Relaxed structures: Fm-3m PbSe(100) on I-42d CuAlTe2(110)

8 cells of PbSe(100) on 3 of CuAlTe2(110), with [01-1] along [1-10]; the film is strained by +3.2% and −2.1% in the plane and +0.1% along its normal. The learned potential PET-MAD placed the film on the substrate, for up to three pairs of terminations. DFT then relaxed up to 6 Å on each side of the interface, with the rest of the substrate held and the rest of the film rigid, and the same atoms of each slab alone.

The interface (27 Al, 27 Cu, 64 Pb, 64 Se and 54 Te atoms), relaxed in r2SCAN+rVV10:
236
Lattice="4.9333 6.9338 0 -17.0849 6.9338 0 0 0 56" pbc="T T F"
Te -0.092 2.566 7.102
Te -9.837 9.5 7.102
Te -2.498 9.5 7.102
Te -12.335 6.087 7.444
Te -4.996 6.087 7.444
Te 2.344 6.087 7.444
Cu -0.405 0.307 8.143
Cu -10.15 7.241 8.143
Cu -2.811 7.241 8.143
Al -5.467 3.648 8.235
Al 1.873 3.648 8.235
Al -7.873 10.581 8.235
Cu -8.181 3.397 9.395
Cu -0.842 3.397 9.395
Cu -10.588 10.33 9.395
Te -3.499 2.682 9.633
Te -8.527 5.999 9.616
Te -1.187 5.999 9.616
Al -13.434 7.007 9.607
Al -6.095 7.007 9.607
Al 1.245 7.007 9.607
Te -13.245 9.616 9.633
Te -5.905 9.615 9.633
Te -10.933 12.933 9.616
Te 0.058 2.599 11.695
Cu -4.847 3.472 11.677
Al -9.756 6.899 11.738
Al -2.417 6.899 11.738
Te -9.688 9.533 11.695
Te -2.348 9.533 11.695
Cu -14.593 10.406 11.677
Cu -7.253 10.406 11.677
Al -12.162 13.833 11.738
Te -12.235 6.05 11.766
Te -4.896 6.05 11.766
Te 2.443 6.05 11.766
Te -3.676 2.569 13.816
Te -13.422 9.503 13.816
Te -6.083 9.503 13.816
Al -8.542 3.467 13.854
Al -1.203 3.467 13.854
Te -8.505 6.098 13.892
Te -1.166 6.098 13.892
Cu -13.415 6.934 13.854
Cu -6.076 6.934 13.854
Cu 1.264 6.934 13.854
Al -10.948 10.401 13.854
Te -10.911 13.032 13.892
Te -12.175 6.098 15.944
Te -4.836 6.098 15.944
Te 2.504 6.098 15.944
Cu 0 0 15.982
Te -0.007 2.569 16.02
Al -4.873 3.467 15.982
Al 2.467 3.467 15.982
Cu -9.745 6.934 15.982
Cu -2.406 6.934 15.982
Te -9.752 9.503 16.02
Te -2.413 9.503 16.02
Al -7.279 10.401 15.982
Te -3.633 2.631 18.147
Cu -8.542 3.467 18.109
Cu -1.203 3.467 18.109
Te -8.549 6.036 18.071
Te -1.21 6.036 18.071
Al -13.415 6.934 18.109
Al -6.076 6.934 18.109
Al 1.264 6.934 18.109
Te -13.378 9.565 18.147
Te -6.039 9.565 18.147
Cu -10.948 10.401 18.109
Te -10.955 12.97 18.071
Te 0.064 2.61 20.134
Cu -4.923 3.505 20.213
Te -12.19 5.986 20.247
Te 2.491 6.006 20.216
Al -2.41 6.943 20.228
Te -9.654 9.555 20.163
Te -2.42 9.58 20.23
Cu -14.621 10.392 20.225
Al -12.138 13.858 20.245
Te -4.897 6.077 20.309
Al -9.729 6.923 20.255
Cu -7.197 10.332 20.378
Te -3.638 2.543 22.224
Cu -13.483 6.964 22.19
Al -11.015 10.44 22.214
Al -1.198 3.449 22.258
Te -1.082 6.063 22.327
Cu 1.308 6.942 22.253
Te -13.456 9.515 22.32
Te -8.438 6.09 22.431
Cu -6.022 7.022 22.427
Al -3.65 10.38 22.44
Te -10.945 13.046 22.439
Te -6.162 9.577 22.677
Cu -2.719 7.028 23.947
Cu -10.096 7.076 24
Te 0.108 2.481 24.324
Te 2.518 6.085 24.311
Te -12.423 6.329 24.409
Te -9.96 9.561 24.432
Al -4.673 3.392 24.461
Te -4.892 5.99 24.535
Te -2.276 9.454 24.487
Al -14.558 10.456 24.555
Al -7.633 10.732 24.732
Cu -12.148 13.76 24.715
Se -3.538 2.521 26.484
Se -14.075 9.988 26.873
Se -11.533 13.443 27.086
Pb 2.043 6.564 27.205
Se -7.787 10.73 27.209
Pb -0.582 2.883 27.279
Pb -13.557 7.022 27.265
Pb -11.13 10.56 27.318
Se -0.716 5.726 27.386
Pb -9.824 4.543 27.474
Pb -3.938 5.543 27.463
Pb -7.473 7.779 27.492
Se -10.403 7.423 27.576
Se -4.456 8.415 27.616
Pb -1.569 8.847 27.59
Se -6.789 4.805 27.656
Pb -11.72 13.561 30.345
Se -9.942 4.436 30.411
Pb -0.704 5.719 30.421
Pb -10.574 7.519 30.418
Se -7.438 7.913 30.418
Se -0.13 2.693 30.5
Pb -6.845 4.887 30.514
Se -3.758 5.257 30.548
Se 2.357 6.144 30.548
Se -13.588 7.03 30.5
Pb -4.444 8.372 30.479
Se -1.272 8.748 30.534
Se -11.127 10.537 30.452
Pb -3.229 2.31 30.64
Pb -14.226 10.133 30.595
Pb -8.092 11.002 30.56
Se -3.201 2.273 33.554
Pb -0.14 2.706 33.554
Pb -9.916 4.44 33.554
Se -6.855 4.873 33.554
Pb -3.795 5.306 33.554
Se -0.734 5.74 33.554
Pb 2.326 6.173 33.554
Pb -13.57 7.04 33.554
Se -10.51 7.473 33.554
Pb -7.449 7.907 33.554
Se -4.389 8.34 33.554
Pb -1.328 8.773 33.554
Se -14.165 10.073 33.554
Pb -11.104 10.507 33.554
Se -8.043 10.94 33.554
Se -11.698 13.54 33.554
Pb -3.201 2.273 36.628
Se -0.14 2.706 36.628
Se -9.916 4.44 36.628
Pb -6.855 4.873 36.628
Se -3.795 5.306 36.628
Pb -0.734 5.74 36.628
Se 2.326 6.173 36.628
Se -13.57 7.04 36.628
Pb -10.51 7.473 36.628
Se -7.449 7.907 36.628
Pb -4.389 8.34 36.628
Se -1.328 8.773 36.628
Pb -14.165 10.073 36.628
Se -11.104 10.507 36.628
Pb -8.043 10.94 36.628
Pb -11.698 13.54 36.628
Se -3.201 2.273 39.702
Pb -0.14 2.706 39.702
Pb -9.916 4.44 39.702
Se -6.855 4.873 39.702
Pb -3.795 5.306 39.702
Se -0.734 5.74 39.702
Pb 2.326 6.173 39.702
Pb -13.57 7.04 39.702
Se -10.51 7.473 39.702
Pb -7.449 7.907 39.702
Se -4.389 8.34 39.702
Pb -1.328 8.773 39.702
Se -14.165 10.073 39.702
Pb -11.104 10.507 39.702
Se -8.043 10.94 39.702
Se -11.698 13.54 39.702
Pb -3.201 2.273 42.776
Se -0.14 2.706 42.776
Se -9.916 4.44 42.776
Pb -6.855 4.873 42.776
Se -3.795 5.306 42.776
Pb -0.734 5.74 42.776
Se 2.326 6.173 42.776
Se -13.57 7.04 42.776
Pb -10.51 7.473 42.776
Se -7.449 7.907 42.776
Pb -4.389 8.34 42.776
Se -1.328 8.773 42.776
Pb -14.165 10.073 42.776
Se -11.104 10.507 42.776
Pb -8.043 10.94 42.776
Pb -11.698 13.54 42.776
Se -3.164 2.243 45.962
Pb -0.127 2.696 45.976
Pb -9.903 4.43 45.976
Se -6.818 4.843 45.962
Pb -3.782 5.297 45.976
Se -0.697 5.709 45.962
Pb 2.34 6.163 45.976
Pb -13.557 7.03 45.976
Se -10.473 7.443 45.962
Pb -7.436 7.897 45.976
Se -4.352 8.31 45.962
Pb -1.315 8.763 45.976
Se -14.127 10.043 45.962
Pb -11.091 10.497 45.976
Se -8.006 10.91 45.962
Se -11.661 13.51 45.962
Pb -3.29 2.329 48.838
Pb -6.945 4.929 48.838
Pb -0.824 5.795 48.838
Pb -10.6 7.529 48.838
Pb -4.478 8.396 48.838
Pb -14.254 10.129 48.838
Pb -8.133 10.996 48.838
Pb -11.787 13.596 48.838
Se -0.08 2.651 48.872
Se -9.855 4.385 48.872
Se -3.734 5.252 48.872
Se 2.387 6.118 48.872
Se -13.51 6.985 48.872
Se -7.389 7.852 48.872
Se -1.268 8.719 48.872
Se -11.043 10.452 48.872

The strained slab of Fm-3m PbSe(100) alone (64 Pb and 64 Se atoms), relaxed in r2SCAN+rVV10:
128
Lattice="4.9333 6.9338 0 -17.0849 6.9338 0 0 0 34.56" pbc="T T F"
Se -3.154 2.243 6.577
Pb -0.262 2.798 6.601
Pb -10.044 4.534 6.6
Se -6.808 4.844 6.576
Pb -3.924 5.403 6.601
Se -0.69 5.707 6.573
Pb 2.198 6.266 6.602
Pb -13.695 7.131 6.599
Se -10.464 7.439 6.574
Pb -7.576 8.001 6.599
Se -4.346 8.309 6.575
Pb -1.452 8.867 6.602
Se -14.119 10.041 6.573
Pb -11.229 10.598 6.6
Se -7.996 10.908 6.571
Se -11.653 13.507 6.574
Pb -3.216 2.29 9.473
Se -0.126 2.7 9.481
Se -9.902 4.436 9.482
Pb -6.87 4.891 9.472
Se -3.783 5.298 9.48
Pb -0.752 5.756 9.472
Se 2.338 6.164 9.481
Se -13.56 7.034 9.482
Pb -10.523 7.491 9.472
Se -7.436 7.9 9.479
Pb -4.406 8.359 9.472
Se -1.318 8.766 9.482
Pb -14.178 10.089 9.472
Se -11.091 10.501 9.478
Pb -8.058 10.958 9.472
Pb -11.713 13.557 9.472
Se -3.229 2.302 12.671
Pb -0.168 2.735 12.671
Pb -9.944 4.469 12.671
Se -6.883 4.902 12.671
Pb -3.823 5.336 12.671
Se -0.762 5.769 12.671
Pb 2.298 6.202 12.671
Pb -13.599 7.069 12.671
Se -10.538 7.502 12.671
Pb -7.477 7.936 12.671
Se -4.417 8.369 12.671
Pb -1.356 8.803 12.671
Se -14.193 10.103 12.671
Pb -11.132 10.536 12.671
Se -8.071 10.969 12.671
Se -11.726 13.57 12.671
Pb -3.229 2.302 15.745
Se -0.168 2.735 15.745
Se -9.944 4.469 15.745
Pb -6.883 4.902 15.745
Se -3.823 5.336 15.745
Pb -0.762 5.769 15.745
Se 2.298 6.202 15.745
Se -13.599 7.069 15.745
Pb -10.538 7.502 15.745
Se -7.477 7.936 15.745
Pb -4.417 8.369 15.745
Se -1.356 8.803 15.745
Pb -14.193 10.103 15.745
Se -11.132 10.536 15.745
Pb -8.071 10.969 15.745
Pb -11.726 13.57 15.745
Se -3.229 2.302 18.819
Pb -0.168 2.735 18.819
Pb -9.944 4.469 18.819
Se -6.883 4.902 18.819
Pb -3.823 5.336 18.819
Se -0.762 5.769 18.819
Pb 2.298 6.202 18.819
Pb -13.599 7.069 18.819
Se -10.538 7.502 18.819
Pb -7.477 7.936 18.819
Se -4.417 8.369 18.819
Pb -1.356 8.803 18.819
Se -14.193 10.103 18.819
Pb -11.132 10.536 18.819
Se -8.071 10.969 18.819
Se -11.726 13.57 18.819
Pb -3.229 2.302 21.893
Se -0.168 2.735 21.893
Se -9.944 4.469 21.893
Pb -6.883 4.902 21.893
Se -3.823 5.336 21.893
Pb -0.762 5.769 21.893
Se 2.298 6.202 21.893
Se -13.599 7.069 21.893
Pb -10.538 7.502 21.893
Se -7.477 7.936 21.893
Pb -4.417 8.369 21.893
Se -1.356 8.803 21.893
Pb -14.193 10.103 21.893
Se -11.132 10.536 21.893
Pb -8.071 10.969 21.893
Pb -11.726 13.57 21.893
Se -3.192 2.272 25.079
Pb -0.155 2.726 25.093
Pb -9.931 4.459 25.093
Se -6.846 4.872 25.079
Pb -3.81 5.326 25.093
Se -0.725 5.739 25.079
Pb 2.312 6.193 25.093
Pb -13.585 7.059 25.093
Se -10.501 7.472 25.079
Pb -7.464 7.926 25.093
Se -4.38 8.339 25.079
Pb -1.343 8.793 25.093
Se -14.155 10.072 25.079
Pb -11.119 10.526 25.093
Se -8.034 10.939 25.079
Se -11.689 13.539 25.079
Pb -3.319 2.358 27.955
Se -0.108 2.681 27.989
Se -9.883 4.414 27.989
Pb -6.973 4.958 27.955
Se -3.762 5.281 27.989
Pb -0.852 5.825 27.955
Se 2.359 6.148 27.989
Se -13.538 7.015 27.989
Pb -10.628 7.558 27.955
Se -7.417 7.881 27.989
Pb -4.506 8.425 27.955
Se -1.296 8.748 27.989
Pb -14.282 10.158 27.955
Se -11.071 10.482 27.989
Pb -8.161 11.025 27.955
Pb -11.816 13.625 27.955
